Relaxed surfaces of OsTa2W6Nb (P4/mmm)

Miller indices refer to the conventional cell with roughly a = 3.2 Å, c = 16.1 Å. A slab's termination, or an adsorbate's site, needn't be the most stable one. Unless it was free, the lattice is the bulk crystal's, which may come from another functional.

A (001) slab (2 Nb, 2 Os, 4 Ta and 12 W atoms), relaxed in r2SCAN:
20
Lattice="4.5076 0 0 0 4.5076 0 0 0 30.9239" pbc="T T F"
Os 0 0 7.76
Ta 2.254 0 9.03
Ta 0 2.254 9.03
W 0 0 10.737
W 2.254 2.254 10.654
W 2.254 0 12.253
W 0 2.254 12.253
W 2.254 2.254 13.822
W 0 0 13.852
Nb 2.254 0 15.462
Nb 0 2.254 15.462
W 0 0 17.102
W 2.254 2.254 17.072
W 2.254 0 18.671
W 0 2.254 18.671
W 2.254 2.254 20.186
W 0 0 20.27
Ta 2.254 0 21.894
Ta 0 2.254 21.894
Os 2.254 2.254 23.164

A (001) slab (1 Nb, 1 Os, 2 Ta and 6 W atoms), relaxed in r2SCAN with the first 4 atoms held:
10
Lattice="3.1874 0 0 0 3.1874 0 0 0 29.2897" pbc="T T F"
W 0 0 12.232
Ta 1.594 1.594 13.847
Os 0 0 15.462
Ta 1.594 1.594 17.076
Nb 1.594 1.594 7.557
W 0 0 9.071
W 1.594 1.594 10.673
W 0 0 18.675
W 1.594 1.594 20.283
W 0 0 21.672

A (110) slab (5 Nb, 5 Os, 10 Ta and 30 W atoms), relaxed in r2SCAN:
50
Lattice="4.5076 0 0 0 16.0239 0 0 0 23.9153" pbc="T T F"
Ta 2.254 1.578 7.439
Nb 2.254 8.012 7.378
Ta 2.254 14.446 7.439
W 0 3.276 7.529
W 0 6.357 7.506
W 0 9.667 7.506
W 0 12.748 7.529
W 2.254 4.792 7.557
W 2.254 11.231 7.557
Os 0 0 7.658
Os 2.254 0 9.737
Ta 0 1.599 9.692
W 2.254 3.221 9.7
W 0 4.798 9.708
W 2.254 6.387 9.685
Nb 0 8.012 9.68
W 2.254 9.637 9.685
W 0 11.226 9.708
W 2.254 12.803 9.7
Ta 0 14.425 9.692
Os 0 0 11.958
Ta 2.254 1.607 11.958
W 0 3.23 11.958
W 2.254 4.8 11.958
W 0 6.387 11.958
Nb 2.254 8.012 11.958
W 0 9.637 11.958
W 2.254 11.224 11.958
W 0 12.794 11.958
Ta 2.254 14.417 11.958
Os 2.254 0 14.178
Ta 0 1.599 14.223
W 2.254 3.221 14.215
W 0 4.798 14.207
W 2.254 6.387 14.23
Nb 0 8.012 14.236
W 2.254 9.637 14.23
W 0 11.226 14.207
W 2.254 12.803 14.215
Ta 0 14.425 14.223
Os 0 0 16.257
W 0 3.276 16.387
W 2.254 4.792 16.358
W 0 6.357 16.409
W 0 9.667 16.409
W 2.254 11.231 16.358
W 0 12.748 16.387
Ta 2.254 1.578 16.476
Nb 2.254 8.012 16.537
Ta 2.254 14.446 16.476

A (105) slab (5 Nb, 5 Os, 10 Ta and 30 W atoms), relaxed in r2SCAN:
50
Lattice="3.1874 0 0 0 22.5998 0 0 0 23.9846" pbc="T T F"
Nb 1.594 6.835 7.417
W 0 4.489 7.502
W 0 9.122 7.53
W 0 13.569 7.53
Ta 1.594 15.888 7.478
Ta 1.594 20.32 7.478
W 0 0.055 7.56
W 1.594 2.275 7.584
W 1.594 11.326 7.581
Os 0 18.096 7.701
W 1.594 0.013 9.735
W 0 2.277 9.72
Nb 1.594 4.58 9.712
W 0 6.844 9.696
W 1.594 9.069 9.711
W 0 11.314 9.706
Ta 1.594 13.611 9.713
Os 0 15.826 9.753
Ta 1.594 18.121 9.756
W 0 20.415 9.775
W 0 9.066 11.947
W 0 0.024 11.991
Nb 1.594 2.309 11.992
W 0 4.595 11.993
W 1.594 6.838 11.968
Ta 1.594 11.345 11.971
Os 0 13.609 11.992
Ta 1.594 15.873 12.013
W 0 18.152 12.038
W 1.594 20.38 12.017
W 1.594 4.606 14.25
W 0 6.803 14.209
Ta 1.594 9.097 14.229
Os 0 11.392 14.231
Nb 1.594 0.039 14.272
W 0 2.341 14.265
Ta 1.594 13.607 14.272
W 0 15.904 14.279
W 1.594 18.15 14.273
W 0 20.374 14.288
Os 0 9.122 16.283
W 1.594 2.343 16.4
W 0 4.563 16.424
W 1.594 15.892 16.404
W 0 0.129 16.483
Ta 1.594 6.898 16.506
Ta 1.594 11.33 16.506
W 0 13.649 16.454
W 0 18.096 16.455
Nb 1.594 20.383 16.568

A (111) slab (10 Nb, 10 Os, 20 Ta and 60 W atoms), relaxed in r2SCAN:
100
Lattice="4.5076 0 0 0 32.3632 0 0 0 26.0593" pbc="T T F"
Nb 0 7.812 7.586
W 2.254 9.36 7.825
W 0 25.692 7.828
W 2.254 27.119 8.027
W 0 10.851 8.064
W 2.254 12.343 8.222
W 0 28.591 8.212
Ta 2.254 30.243 8.333
Ta 0 14.012 8.351
Ta 2.254 0.956 8.796
Os 2.254 15.51 8.766
Ta 0 17.104 8.757
Os 0 31.748 8.782
W 0 2.627 9.135
W 2.254 18.757 9.071
W 0 20.253 9.304
W 2.254 4.107 9.358
W 2.254 21.798 9.436
W 0 5.665 9.493
Nb 2.254 7.256 9.631
Nb 0 23.452 9.553
W 2.254 25.083 9.766
W 0 8.915 9.935
W 0 26.69 10.117
W 2.254 10.486 10.177
W 2.254 28.254 10.338
W 0 12.059 10.381
Ta 2.254 13.656 10.584
Ta 0 29.868 10.576
Os 0 15.233 10.835
Os 2.254 31.433 10.841
Ta 0 0.669 11.027
Ta 2.254 16.823 10.999
W 0 18.424 11.216
W 2.254 2.266 11.264
W 2.254 19.989 11.433
W 0 3.818 11.506
W 0 21.559 11.617
W 2.254 5.368 11.724
Nb 2.254 23.166 11.82
Nb 0 6.984 11.955
W 0 24.767 12.06
W 2.254 8.586 12.177
W 2.254 26.343 12.319
W 0 10.167 12.403
W 2.254 11.726 12.617
W 0 27.906 12.574
Ta 0 13.336 12.82
Ta 2.254 29.516 12.81
Os 2.254 14.926 13.03
Os 0 31.107 13.03
Ta 2.254 0.336 13.249
Ta 0 16.516 13.239
W 2.254 18.126 13.442
W 0 1.946 13.485
W 2.254 3.509 13.74
W 0 19.685 13.656
W 2.254 21.266 13.882
W 0 5.085 14
Nb 0 22.868 14.104
Nb 2.254 6.685 14.239
W 2.254 24.484 14.336
W 0 8.293 14.442
W 2.254 9.863 14.626
W 0 26.034 14.553
W 0 11.428 14.844
W 2.254 27.586 14.795
Ta 0 29.183 15.032
Ta 2.254 13.029 15.061
Os 0 14.619 15.225
Os 2.254 30.782 15.218
Ta 2.254 16.196 15.475
Ta 0 32.347 15.483
W 2.254 1.598 15.721
W 0 17.793 15.678
W 0 3.162 15.942
W 2.254 19.366 15.882
W 0 20.937 16.124
W 2.254 4.769 16.293
Nb 2.254 22.596 16.428
Nb 0 6.4 16.506
W 2.254 8.054 16.624
W 0 24.187 16.567
W 2.254 25.745 16.701
W 0 9.599 16.755
W 0 27.224 16.924
W 2.254 11.094 16.989
Ta 0 12.748 17.303
Os 2.254 14.342 17.293
Ta 2.254 28.895 17.264
Os 0 30.467 17.277
Ta 0 15.84 17.708
Ta 2.254 31.972 17.726
W 0 1.261 17.847
W 2.254 17.509 17.838
W 2.254 2.733 18.032
W 0 19.001 17.996
W 0 4.16 18.232
W 2.254 20.492 18.235
Nb 0 22.04 18.473
